Relaxed crystal structures

Ca11Si9As16 (P1), relaxed in HSE06:
{"group": "P1", "cell": {"a": 7.113, "b": 7.293, "c": 17.606, "alpha": 90.26, "beta": 89.73, "gamma": 111.39}, "sites": [["Ca", "1a", 0, 0, 0], ["Ca", "1a", -0.0024, 0.9647, 0.2583], ["Ca", "1a", 0.4779, 0.5266, 0.7556], ["Ca", "1a", 0.4775, 0.4887, 0.505], ["Ca", "1a", 0.4843, 0.4826, -0.0002], ["Ca", "1a", 0.4924, 0.0068, 0.8799], ["Ca", "1a", 0.497, 0.0034, 0.3825], ["Ca", "1a", 0.4991, 0.963, 0.1249], ["Ca", "1a", 0.9741, 0.4868, 0.8791], ["Ca", "1a", 0.9804, 0.4836, 0.3833], ["Ca", "1a", 0.9922, 0.0157, 0.5025], ["Si", "1a", 0.0144, 0.9585, 0.8084], ["Si", "1a", 0.0662, 0.4307, 0.182], ["Si", "1a", 0.4134, 0.0717, 0.6814], ["Si", "1a", 0.4567, 0.5333, 0.3123], ["Si", "1a", 0.5304, 0.9694, 0.5716], ["Si", "1a", 0.5663, 0.4304, 0.2008], ["Si", "1a", 0.9135, 0.0762, 0.6998], ["Si", "1a", 0.9577, 0.5327, 0.0707], ["Si", "1a", 0.9906, 0.5964, 0.6225], ["As", "1a", 0.1988, 0.7816, 0.7429], ["As", "1a", 0.2206, 0.2605, 0.6379], ["As", "1a", 0.2317, 0.7505, 0.5142], ["As", "1a", 0.231, 0.24, 0.8716], ["As", "1a", 0.2353, 0.7355, 0.0016], ["As", "1a", 0.2441, 0.2495, 0.3739], ["As", "1a", 0.2582, 0.2424, 0.1389], ["As", "1a", 0.2631, 0.7063, 0.2555], ["As", "1a", 0.7242, 0.7877, 0.6305], ["As", "1a", 0.7176, 0.2536, 0.7451], ["As", "1a", 0.7302, 0.7389, 0.3819], ["As", "1a", 0.7398, 0.7539, 0.8785], ["As", "1a", 0.735, 0.2498, 0.5092], ["As", "1a", 0.746, 0.247, 0.0095], ["As", "1a", 0.7573, 0.243, 0.2442], ["As", "1a", 0.7643, 0.7061, 0.1286]]}

Rb2SiAs2 (Ibam), relaxed in HSE06:
{"group": "Ibam", "cell": {"a": 7.343, "b": 13.881, "c": 6.421}, "sites": [["Rb", "8j", 0.1663, 0.3557, 0], ["Si", "4a", 0, 0, 0.25], ["As", "8j", 0.1589, 0.0953, 0]]}

Sr3Si2As4 (C2/c), relaxed in HSE06:
{"group": "C2/c", "cell": {"a": 9.253, "b": 16.886, "c": 7.416, "beta": 122.55}, "sites": [["Sr", "4e", 0, 0.0582, 0.25], ["Sr", "4e", 0, 0.5646, 0.25], ["Sr", "4e", 0, 0.8138, 0.25], ["Si", "8f", 0.1508, 0.3206, 0.3442], ["As", "8f", 0.2445, 0.4328, 0.2527], ["As", "8f", 0.2468, 0.1973, 0.2841]]}

Ca3Si2As4 (P21/c), relaxed in HSE06:
{"group": "P2_1/c", "cell": {"a": 7.298, "b": 17.719, "c": 7.144, "beta": 111.7}, "sites": [["Ca", "4e", 0.7556, 0.5597, 0.5122], ["Ca", "4e", 0.7179, 0.816, 0.5133], ["Ca", "4e", 0.2386, 0.5595, 0.9969], ["Si", "4e", 0.1844, 0.7406, 0.5798], ["Si", "4e", 0.2875, 0.8698, 0.9704], ["As", "4e", 0.4915, 0.5619, 0.7477], ["As", "4e", 0.0022, 0.9313, 0.758], ["As", "4e", 0.9972, 0.6974, 0.7712], ["As", "4e", 0.4604, 0.8128, 0.7782]]}

Ca4As2S (I-42d), relaxed in HSE06:
{"group": "I-42d", "cell": {"a": 8.817, "c": 8.909}, "sites": [["Ca", "16e", 0.0693, 0.1852, 0.3105], ["As", "8d", 0.3673, 0.25, 0.125], ["S", "4a", 0, 0, 0]]}

Ca4As2S (I4/mmm), relaxed in HSE06:
{"group": "I4/mmm", "cell": {"a": 5.068, "c": 15.486}, "sites": [["Ca", "4c", 0, 0.5, 0], ["Ca", "4e", 0, 0, 0.1833], ["As", "4e", 0, 0, 0.3682], ["S", "2a", 0, 0, 0]]}

Ca4AsI5 (C2/m), relaxed in HSE06:
{"group": "C2/m", "cell": {"a": 19.52, "b": 4.433, "c": 8.873, "beta": 103.31}, "sites": [["Ca", "4i", 0.1534, 0, 0.0851], ["Ca", "4i", 0.4987, 0, 0.7764], ["As", "2a", 0, 0, 0], ["I", "2c", 0, 0, 0.5], ["I", "4i", 0.3298, 0, 0.1607], ["I", "4i", 0.3335, 0, 0.6652]]}
